Relaxed surfaces of Mg2Ti3O8 (P63mc)

Miller indices refer to the conventional cell with roughly a = 6.0 Å, c = 9.5 Å. A slab's termination, or an adsorbate's site, needn't be the most stable one. Unless it was free, the lattice is the bulk crystal's, which may come from another functional.

A (10-10) slab (8 Mg, 32 O and 12 Ti atoms), relaxed in RPBE with the first 22 atoms held:
52
Lattice="5.9988 0 0 0 9.6157 0 0 0 25.0902" pbc="T T F"
O 0 2.748 10.813
Mg 0 4.804 10.813
Mg 0 8.611 10.813
O 2.999 2.607 10.857
Ti 2.999 6.478 10.856
Ti 1.537 1.67 11.701
Ti 4.462 1.67 11.701
O 1.537 7.414 11.701
O 4.462 7.414 11.701
O 0 0.504 12.35
O 2.999 0.653 12.545
O 2.999 5.461 12.545
O 0 5.312 12.74
O 1.537 2.607 13.389
O 4.462 2.607 13.389
Ti 1.537 6.478 13.39
Ti 4.462 6.478 13.39
Ti 2.999 1.67 14.234
O 2.999 7.414 14.234
Mg 0 3.804 14.277
O 0 7.556 14.277
Mg 0 9.611 14.277
O 2.999 6.095 7.224
O 0 5.598 7.328
O 1.441 2.478 8.234
O 4.558 2.478 8.234
Ti 1.423 6.362 8.222
Ti 4.576 6.362 8.222
O 0 7.574 8.852
Ti 0 1.848 9.019
Mg 2.999 3.448 8.983
O 2.999 7.603 9.25
Mg 2.999 9.591 9.353
O 1.656 5.257 9.718
O 4.342 5.257 9.718
O 1.326 0.477 10.132
O 4.672 0.477 10.132
O 1.326 5.285 14.958
O 4.672 5.285 14.958
O 1.656 0.449 15.372
O 4.342 0.449 15.372
Mg 2.999 4.783 15.737
O 2.999 2.795 15.84
Ti 0 6.655 16.071
Mg 2.999 8.256 16.108
O 0 2.767 16.238
Ti 1.423 1.554 16.868
Ti 4.576 1.554 16.868
O 1.441 7.286 16.856
O 4.558 7.286 16.856
O 0 0.791 17.762
O 2.999 1.287 17.866

A (10-10) slab with H added as an adsorbate (1 H, 8 Mg, 32 O and 12 Ti atoms, net moment 1 μB), relaxed in RPBE with the first 37 atoms held:
53
Lattice="5.9988 0 0 0 9.6157 0 0 0 25.0902" pbc="T T F"
O 2.999 6.095 5.974
O 0 5.598 6.078
O 1.441 2.478 6.984
O 4.558 2.478 6.984
Ti 1.423 6.362 6.972
Ti 4.576 6.362 6.972
O 0 7.574 7.602
Mg 2.999 3.448 7.733
Ti 0 1.848 7.769
O 2.999 7.603 8
Mg 2.999 9.591 8.103
O 1.656 5.257 8.468
O 4.342 5.257 8.468
O 1.326 0.477 8.882
O 4.672 0.477 8.882
O 2.999 2.607 9.607
O 0 2.748 9.563
Mg 0 4.804 9.563
Ti 2.999 6.478 9.606
Mg 0 8.611 9.563
Ti 1.537 1.67 10.451
Ti 4.462 1.67 10.451
O 1.537 7.414 10.451
O 4.462 7.414 10.451
O 0 0.504 11.1
O 2.999 0.653 11.295
O 2.999 5.461 11.295
O 0 5.312 11.49
O 1.537 2.607 12.139
O 4.462 2.607 12.139
Ti 1.537 6.478 12.14
Ti 4.462 6.478 12.14
Ti 2.999 1.67 12.984
Mg 0 3.804 13.027
O 2.999 7.414 12.984
O 0 7.556 13.027
Mg 0 9.611 13.027
O 1.317 5.336 13.813
O 4.7 5.274 13.833
O 1.667 0.399 14.112
O 4.349 0.415 14.112
Mg 2.987 4.657 14.401
O 2.993 2.744 14.665
Ti 5.871 6.619 14.725
Mg 3.022 8.37 14.755
O 0.004 2.723 14.987
Ti 1.453 1.527 15.606
Ti 4.595 1.503 15.627
O 4.582 7.38 15.595
O 1.453 7.38 15.733
O 0.029 0.721 16.502
H 1.112 7.895 16.485
O 3.015 1.147 16.612

A (0001) slab (8 Mg, 32 O and 12 Ti atoms), relaxed in r2SCAN with the first 26 atoms held:
52
Lattice="5.9153 0 0 -2.9576 5.1228 0 0 0 32.3809" pbc="T T F"
Mg 0 3.415 12.02
O 2.958 0.193 12.489
O 1.646 2.465 12.489
O 4.269 2.465 12.489
O 0 0 12.626
Ti 1.445 0.834 13.632
Ti 4.471 0.834 13.632
Ti 2.958 3.455 13.632
O 0 1.674 14.553
O -1.508 4.286 14.553
O 1.508 4.286 14.553
O 2.958 1.708 14.687
Mg 0 3.415 15.691
Mg 2.958 1.708 16.69
O -1.311 2.658 17.158
O 1.311 2.658 17.158
O 0 4.93 17.158
O 0 0 17.296
Ti 0 1.668 18.301
Ti -1.513 4.289 18.301
Ti 1.513 4.289 18.301
O 1.45 0.837 19.223
O 4.465 0.837 19.223
O 2.958 3.449 19.223
O 0 3.415 19.357
Mg 2.958 1.708 20.361
O 0 0 7.926
O -1.325 2.65 7.859
O 1.325 2.65 7.859
O 0 4.945 7.859
Mg 2.958 1.708 8.325
Ti 0 1.708 8.843
Ti -1.478 4.269 8.843
Ti 1.478 4.269 8.843
O 1.518 0.876 9.818
O 4.398 0.876 9.818
O 2.958 3.37 9.818
O 0 3.415 10.015
Mg 2.958 1.708 11.038
Mg 0 3.415 21.283
O 2.958 0.157 21.903
O 1.615 2.483 21.903
O 4.3 2.483 21.903
O 0 0 22.057
Ti 1.468 0.847 23.04
Ti 4.447 0.847 23.04
Ti 2.958 3.428 23.04
O 2.958 1.708 24.029
O 0 1.614 24.061
O -1.56 4.316 24.061
O 1.56 4.316 24.061
Mg 0 3.415 24.577

A (11-20) slab (16 Mg, 64 O and 24 Ti atoms), relaxed in r2SCAN with the first 40 atoms held:
104
Lattice="9.3397 0 0 0 10.2455 0 0 0 26.8652" pbc="T T F"
O 0.617 0 11.954
O 5.287 0 11.954
Ti 1.622 1.668 11.954
O 7.214 1.674 11.954
O 2.678 3.415 11.954
Mg 4.681 3.415 11.954
Mg 8.352 3.415 11.954
O 0.48 4.93 11.954
O 5.149 5.316 11.954
Mg 0.011 6.83 11.954
Mg 3.682 6.83 11.954
O 7.348 6.83 11.954
O 2.544 8.571 11.954
Ti 6.292 8.577 11.954
O 0.48 2.658 13.265
O 5.149 7.588 13.265
O 2.544 0.837 13.404
Ti 6.292 0.834 13.398
Ti 1.622 9.411 13.398
O 7.214 9.408 13.404
Ti 1.622 4.289 13.467
O 7.214 4.286 13.462
O 2.544 5.96 13.462
Ti 6.292 5.957 13.467
O 5.149 2.465 13.6
O 0.48 7.781 13.6
O 5.149 0.193 14.911
Mg 0.011 1.708 14.911
Mg 3.682 1.708 14.911
O 7.348 1.708 14.911
O 2.544 3.449 14.911
Ti 6.292 3.455 14.911
O 0.617 5.123 14.911
O 5.287 5.123 14.911
Ti 1.622 6.791 14.911
O 7.214 6.797 14.911
O 2.678 8.538 14.911
Mg 4.681 8.538 14.911
Mg 8.352 8.538 14.911
O 0.48 10.052 14.911
O 0.496 2.819 7.295
O 5.166 7.426 7.295
O 6.757 4.273 7.423
O 2.087 5.972 7.423
Ti 1.502 4.158 7.745
Ti 6.171 6.087 7.745
Mg 0.009 1.661 8.853
Mg 4.679 8.584 8.853
O 2.621 3.37 8.951
O 7.291 6.876 8.951
O 5.038 0.255 9.105
O 7.408 1.846 9.12
Ti 6.556 3.506 9.072
O 0.587 4.998 9.139
O 5.257 5.248 9.139
Ti 1.886 6.74 9.072
O 2.738 8.399 9.12
O 0.368 9.991 9.105
Mg 3.727 1.735 9.293
Mg 8.397 8.511 9.293
O 5.199 2.635 10.192
O 0.529 7.61 10.192
Ti 6.308 0.825 10.353
O 7.369 4.41 10.423
O 2.699 5.836 10.423
Ti 1.638 9.42 10.353
O 2.528 0.834 10.481
Ti 1.556 4.238 10.519
Ti 6.226 6.008 10.519
O 7.197 9.411 10.481
O 0.513 2.625 10.607
O 5.183 7.621 10.607
Ti 6.226 0.885 16.346
O 5.183 2.498 16.258
O 0.513 7.747 16.258
Ti 1.556 9.36 16.346
O 2.699 0.713 16.442
O 7.197 4.288 16.384
O 2.528 5.957 16.384
O 7.369 9.533 16.442
Ti 1.638 4.298 16.512
Ti 6.308 5.948 16.512
O 0.529 2.488 16.673
O 5.199 7.758 16.673
Mg 8.397 3.388 17.572
Mg 3.727 6.858 17.572
O 5.257 0.125 17.726
O 2.738 3.276 17.745
O 7.408 6.969 17.745
O 0.587 10.12 17.726
Ti 1.886 1.617 17.793
O 0.368 4.868 17.76
O 5.038 5.378 17.76
Ti 6.556 8.628 17.793
O 7.291 1.753 17.914
O 2.621 8.493 17.914
Mg 4.679 3.462 18.013
Mg 0.009 6.784 18.013
Ti 6.171 0.964 19.12
Ti 1.502 9.281 19.12
O 2.087 0.849 19.442
O 6.757 9.396 19.442
O 5.166 2.303 19.57
O 0.496 7.942 19.57

A (10-13) slab (16 Mg, 64 O and 24 Ti atoms), relaxed in r2SCAN with the first 45 atoms held:
104
Lattice="5.9153 0 0 2.9576 17.9837 0 0 0 26.7459" pbc="T T F"
O 5.915 2.316 11.414
O 2.958 2.357 11.546
O 1.646 7.206 11.491
O 4.269 7.206 11.491
O 2.958 16.115 11.541
Ti 2.958 0.316 11.551
O 5.915 16.352 11.558
Ti 2.958 8.645 11.954
O 4.408 9.834 12.31
O 7.423 9.834 12.31
O 2.958 5.265 12.671
O 4.269 14.174 12.721
O 7.561 14.174 12.721
O 1.508 0.084 12.771
O 4.408 0.084 12.771
Mg 5.915 13.118 12.814
O 5.915 5.171 12.889
Ti 4.471 16.161 12.851
Ti 7.36 16.161 12.851
Mg 5.915 1.419 13.291
Mg 2.958 3.397 13.258
Ti 1.445 6.406 13.315
Ti 4.471 6.406 13.315
O 5.915 7.603 13.666
Mg 5.915 9.681 13.734
O 2.958 7.701 13.763
O 5.915 15.922 14.075
O 1.311 2.828 14.152
O 4.604 2.828 14.152
O 5.915 11.737 14.202
O 2.958 11.974 14.219
Ti 2.958 13.922 14.212
O 2.958 15.963 14.207
Ti 5.915 4.268 14.614
O 1.45 5.456 14.97
O 4.465 5.456 14.97
O 5.915 0.887 15.331
O 4.604 9.796 15.382
O 7.227 9.796 15.382
O 4.408 13.69 15.431
O 7.423 13.69 15.431
O 2.958 0.793 15.549
Mg 2.958 8.741 15.475
Ti 4.402 11.783 15.511
Ti 7.428 11.783 15.511
O 2.958 14.253 7.29
O 5.915 14.006 7.547
O 5.915 16.498 8.009
Ti 4.404 15.202 8.11
Ti 7.426 15.202 8.11
O 2.958 16.438 8.489
Mg 2.958 0.384 8.624
Mg 2.958 12.718 8.729
O 4.557 11.628 8.778
O 7.273 11.628 8.778
O 2.958 2.403 8.908
O 5.915 2.868 8.887
O 5.915 6.539 8.913
Ti 5.915 12.774 9.037
Ti 5.915 4.865 9.28
O 4.371 14.22 9.597
O 7.46 14.22 9.597
O 1.615 0.537 10.042
O 4.3 0.537 10.042
O 5.915 9.649 10.07
Ti 1.46 2.537 10.156
Ti 4.455 2.537 10.156
O 1.523 4.496 10.204
O 4.392 4.496 10.204
O 2.958 9.518 10.216
Mg 2.958 17.472 10.184
Mg 5.915 7.738 10.487
Ti 4.442 10.726 10.625
Ti 7.389 10.726 10.625
Mg 2.958 5.765 10.801
O 2.958 12.022 10.844
O 5.915 12.074 11.024
Mg 2.958 14.079 11.183
Mg 5.915 15.119 15.937
Ti 1.504 1.971 16.097
Ti 4.411 1.971 16.097
Mg 2.958 17.044 16.124
O 2.958 3.211 16.404
O 5.915 3.34 16.431
Mg 2.958 5.182 16.448
O 5.915 7.572 16.788
O 2.958 11.618 16.777
O 5.915 11.574 16.829
O 4.647 16.413 16.78
O 7.184 16.413 16.78
O 2.958 7.476 16.976
Ti 5.915 9.682 16.966
Ti 5.915 17.724 17.113
O 1.552 1.056 17.619
O 4.363 1.056 17.619
Mg 5.915 4.4 17.995
O 1.568 5.472 17.982
O 4.347 5.472 17.982
Ti 1.336 7.244 18.043
Ti 4.579 7.244 18.043
O 4.525 9.337 18.172
O 7.305 9.337 18.172
Mg 2.958 10.371 18.202
O 5.915 7.241 19.312

A (10-12) slab (12 Mg, 48 O and 18 Ti atoms), relaxed in r2SCAN with the first 28 atoms held:
78
Lattice="5.9153 0 0 0 13.8637 0 0 0 24.9321" pbc="T T F"
O 2.958 13.701 10.68
O 0 13.766 10.801
Ti 0 11.764 11.198
O 0 2.972 11.347
Mg 2.958 7.511 11.543
O 2.958 2.922 11.579
O 2.958 9.618 11.607
O 0 9.854 11.579
Ti 1.513 4.216 11.76
Ti 4.402 4.216 11.76
O 2.958 5.457 11.875
O 0 5.572 11.951
Mg 0 1.252 12.281
O 1.45 11.771 12.439
O 4.465 11.771 12.439
Mg 2.958 13.181 12.694
Ti 1.445 9.915 12.884
Ti 4.471 9.915 12.884
O 1.646 7.94 13.138
O 4.269 7.94 13.138
O 1.646 0.865 13.268
O 4.269 0.865 13.268
Ti 2.958 2.366 13.446
Mg 0 6.921 13.432
O 1.508 3.602 13.567
O 4.408 3.602 13.567
O 0 9.915 14.131
O 2.958 9.98 14.252
O 2.958 3.489 7.337
O 2.958 6.929 7.794
O 0 9.296 8.049
Ti 2.958 1.93 8.094
O 0 6.757 8.119
O 2.958 13.785 8.084
O 0 13.321 8.198
Mg 0 11.269 8.305
Ti 1.512 8.057 8.431
Ti 4.404 8.057 8.431
Mg 2.958 5.04 8.533
O 2.958 9.321 8.553
O 1.444 1.762 9.076
O 4.471 1.762 9.076
Mg 0 3.077 9.397
Ti 1.496 13.668 9.408
Ti 4.419 13.668 9.408
O 1.355 11.702 9.642
O 4.56 11.702 9.642
O 1.317 4.707 9.676
O 4.598 4.707 9.676
Ti 0 6.053 9.912
Mg 2.958 10.694 10.041
O 1.44 7.475 10.098
O 4.475 7.475 10.098
Ti 2.958 8.105 14.779
O 2.958 13.017 14.773
O 2.958 6.015 14.916
O 0 12.933 14.932
O 0 5.839 15.077
Mg 0 3.63 15.155
Ti 1.446 0.36 15.316
Ti 4.469 0.36 15.316
O 0 1.64 15.382
O 2.958 1.791 15.386
O 1.502 7.961 15.898
O 4.413 7.961 15.898
Mg 2.958 11.45 15.983
Mg 0 9.393 16.101
Ti 1.613 5.954 16.213
Ti 4.302 5.954 16.213
O 1.397 4.178 16.526
O 4.518 4.178 16.526
Mg 2.958 3.142 16.748
O 1.269 10.858 16.655
O 4.646 10.858 16.655
Ti 0 12.181 16.685
O 1.406 13.58 16.96
O 4.509 13.58 16.96
O 2.958 6.176 17.447
